Relaxed surfaces of InAl2Sb3 (Imm2)

Miller indices refer to the conventional cell with roughly a = 4.4 Å, b = 13.3 Å, c = 6.3 Å. A slab's termination, or an adsorbate's site, needn't be the most stable one. Unless it was free, the lattice is the bulk crystal's, which may come from another functional.

A (010) slab (4 Al, 2 In and 6 Sb atoms), relaxed in r2SCAN+rVV10 with the first 4 atoms held:
12
Lattice="4.4372 0 0 0 6.2622 0 0 0 25.4176" pbc="T T F"
In 0 0.002 11.588
Sb 2.219 1.711 11.588
Al 2.219 3.142 13.83
Sb 0 4.64 13.897
Sb 2.219 1.69 7.003
Al 0 0.44 7.749
Al 2.219 3.08 9.285
Sb 0 4.587 9.3
Sb 2.219 1.453 15.901
Al 0 6.206 16.096
In 2.219 3.596 17.697
Sb 0 5.054 18.516

A (100) slab (10 Al, 5 In and 15 Sb atoms), relaxed in r2SCAN+rVV10:
30
Lattice="6.2622 0 0 0 13.3198 0 0 0 23.2144" pbc="T T F"
Sb 4.763 6.66 6.807
Sb 4.543 2.34 6.946
Sb 4.543 10.98 6.946
In 5.918 0 7.673
Al 5.918 4.461 7.706
Al 5.918 8.859 7.706
Al 3.309 2.254 9.322
In 3.312 6.66 9.266
Al 3.309 11.066 9.322
Sb 1.871 0 9.37
Sb 1.661 4.362 9.414
Sb 1.661 8.958 9.414
In 0.137 0 11.607
Sb 4.746 2.318 11.607
Al 0.132 4.436 11.607
Sb 4.919 6.66 11.607
Al 0.132 8.883 11.607
Sb 4.746 11.002 11.607
Sb 1.871 0 13.845
Sb 1.661 4.362 13.8
Sb 1.661 8.958 13.8
Al 3.309 2.254 13.892
In 3.312 6.66 13.949
Al 3.309 11.066 13.892
In 5.918 0 15.541
Al 5.918 4.461 15.508
Al 5.918 8.859 15.508
Sb 4.543 2.34 16.269
Sb 4.543 10.98 16.269
Sb 4.763 6.66 16.407

A (010) slab (4 Al, 2 In and 6 Sb atoms), relaxed in r2SCAN+rVV10:
12
Lattice="4.4372 0 0 0 6.2622 0 0 0 25.6191" pbc="T T F"
Sb 0 4.73 6.889
Al 2.219 3.526 7.735
In 0 6.123 9.37
Sb 2.219 1.582 9.52
Sb 0 4.543 11.741
Al 2.219 3.034 11.768
Sb 2.219 1.412 13.878
Al 0 6.165 13.852
Sb 0 4.713 16.099
In 2.219 2.992 16.249
Al 0 0.394 17.884
Sb 2.219 1.598 18.73

A (132) slab (10 Al, 5 In and 15 Sb atoms), relaxed in r2SCAN+rVV10 with the first 6 atoms held:
30
Lattice="7.6864 0 0 -0.0105 10.8614 0 0 0 23.3945" pbc="T T F"
Sb 1.233 4.569 11.603
In 3.854 0.01 11.689
Sb 6.516 0.949 11.693
Al 6.428 3.626 11.706
Al 1.262 7.246 11.684
Sb 3.787 8.073 11.791
Sb 3.92 8.128 6.935
Sb 6.551 0.617 7.03
Sb 1.561 4.518 7.02
In 6.821 3.308 7.749
Al 1.682 7.043 7.806
Al 4.17 10.607 7.81
Al 7.657 0.041 9.407
Sb 2.481 0.993 9.4
Al 2.512 3.683 9.387
In 5.076 7.273 9.394
Sb 0.056 8.226 9.508
Sb 5.055 4.463 9.574
Sb 7.599 8.207 13.789
Sb 5.188 4.587 13.897
Al 7.636 0.019 13.962
Sb 2.481 0.871 14
In 2.493 3.689 14.019
Al 5.103 7.275 14.001
Al 4.248 10.57 15.546
Al 6.783 3.351 15.592
In 1.615 7.014 15.666
Sb 6.545 0.802 16.281
Sb 4.125 8.063 16.371
Sb 1.339 4.371 16.543

A (141) slab (10 Al, 5 In and 15 Sb atoms), relaxed in r2SCAN+rVV10 with the first 12 atoms held:
30
Lattice="7.6749 0 0 1.2932 9.8379 0 0 0 26.3341" pbc="T T F"
In 2.567 2.664 11.008
Sb 7.645 8.965 11.123
Al 5.139 8.316 11.811
Sb 1.242 4.918 12.072
Al 6.411 4.178 12.661
Sb 2.679 0.604 12.902
In 0.002 -0.001 13.458
Sb 5.079 6.3 13.574
Al 2.574 5.651 14.262
Sb 6.352 2.254 14.523
Al 3.846 1.513 15.112
Sb 1.407 7.777 15.353
Sb 6.669 9.494 7.258
Sb 7.674 6.777 7.652
Al 4.302 9.692 8.435
Sb 1.404 1.951 8.506
In 5.601 5.565 9.021
Al 6.665 1.001 9.247
Sb 3.669 7.474 9.717
Al 1.116 6.816 10.141
Sb 5.342 3.138 10.393
Sb 2.462 3.647 15.994
In 6.434 6.926 15.963
Al 7.648 3.063 16.831
Sb 5.138 9.283 16.901
Al 2.515 9.262 17.181
In 4.549 3.687 17.87
Al 5.352 1.142 18.196
Sb 6.788 5.266 18.17
Sb 0.218 1.167 18.807
